Relaxed surfaces of RbTa7Mo2N10 (Amm2)

Miller indices refer to the conventional cell with roughly a = 5.9 Å, b = 64.4 Å, c = 5.1 Å. A slab's termination, or an adsorbate's site, needn't be the most stable one. Unless it was free, the lattice is the bulk crystal's, which may come from another functional.

A (010) slab (8 Mo, 40 N, 4 Rb and 28 Ta atoms), relaxed in r2SCAN+rVV10:
80
Lattice="5.0552 0 0 0 5.8369 0 0 0 45.6098" pbc="T T F"
Rb 3.109 2.918 7.969
Rb 0.145 0 8.053
N 1.707 0 10.117
N 4.21 1.471 10.107
N 1.671 2.918 10.129
N 4.21 4.366 10.107
Mo 3.371 0 11.29
Mo 0.845 1.461 11.294
Mo 3.37 2.918 11.309
Mo 0.845 4.376 11.294
N 1.689 0 12.732
N 4.216 1.457 12.733
N 1.684 2.918 12.737
N 4.216 4.38 12.733
Ta 3.372 0 14.145
Ta 0.845 1.459 14.147
Ta 3.373 2.918 14.148
Ta 0.845 4.378 14.147
N 1.688 0 15.597
N 4.215 1.459 15.598
N 1.687 2.918 15.598
N 4.215 4.378 15.598
Ta 3.373 0 17.035
Ta 0.845 1.459 17.035
Ta 3.373 2.918 17.035
Ta 0.845 4.378 17.035
N 1.688 0 18.479
N 4.215 1.459 18.479
N 1.688 2.918 18.479
N 4.215 4.378 18.479
Ta 3.373 0 19.92
Ta 0.845 1.459 19.92
Ta 3.373 2.918 19.92
Ta 0.845 4.378 19.92
N 1.688 0 21.363
N 4.215 1.459 21.363
N 1.688 2.918 21.363
N 4.215 4.378 21.363
Ta 3.373 0 22.805
Ta 0.845 1.459 22.805
Ta 3.373 2.918 22.805
Ta 0.845 4.378 22.805
N 1.688 0 24.247
N 4.215 1.459 24.247
N 1.688 2.918 24.247
N 4.215 4.378 24.247
Ta 3.373 0 25.69
Ta 0.845 1.459 25.69
Ta 3.373 2.918 25.69
Ta 0.845 4.378 25.69
N 1.688 0 27.13
N 4.215 1.459 27.13
N 1.688 2.918 27.13
N 4.215 4.378 27.13
Ta 3.373 0 28.575
Ta 0.845 1.459 28.575
Ta 3.373 2.918 28.574
Ta 0.845 4.378 28.575
N 1.688 0 30.012
N 4.215 1.459 30.012
N 1.687 2.918 30.012
N 4.215 4.378 30.012
Ta 3.372 0 31.464
Ta 0.845 1.459 31.463
Ta 3.373 2.918 31.462
Ta 0.845 4.378 31.463
N 1.689 0 32.877
N 4.216 1.457 32.877
N 1.684 2.918 32.873
N 4.216 4.38 32.877
Mo 3.371 0 34.32
Mo 0.845 1.461 34.316
Mo 3.37 2.918 34.301
Mo 0.845 4.376 34.316
N 1.707 0 35.493
N 4.21 1.471 35.503
N 1.671 2.918 35.481
N 4.21 4.366 35.503
Rb 0.145 0 37.557
Rb 3.109 2.918 37.641
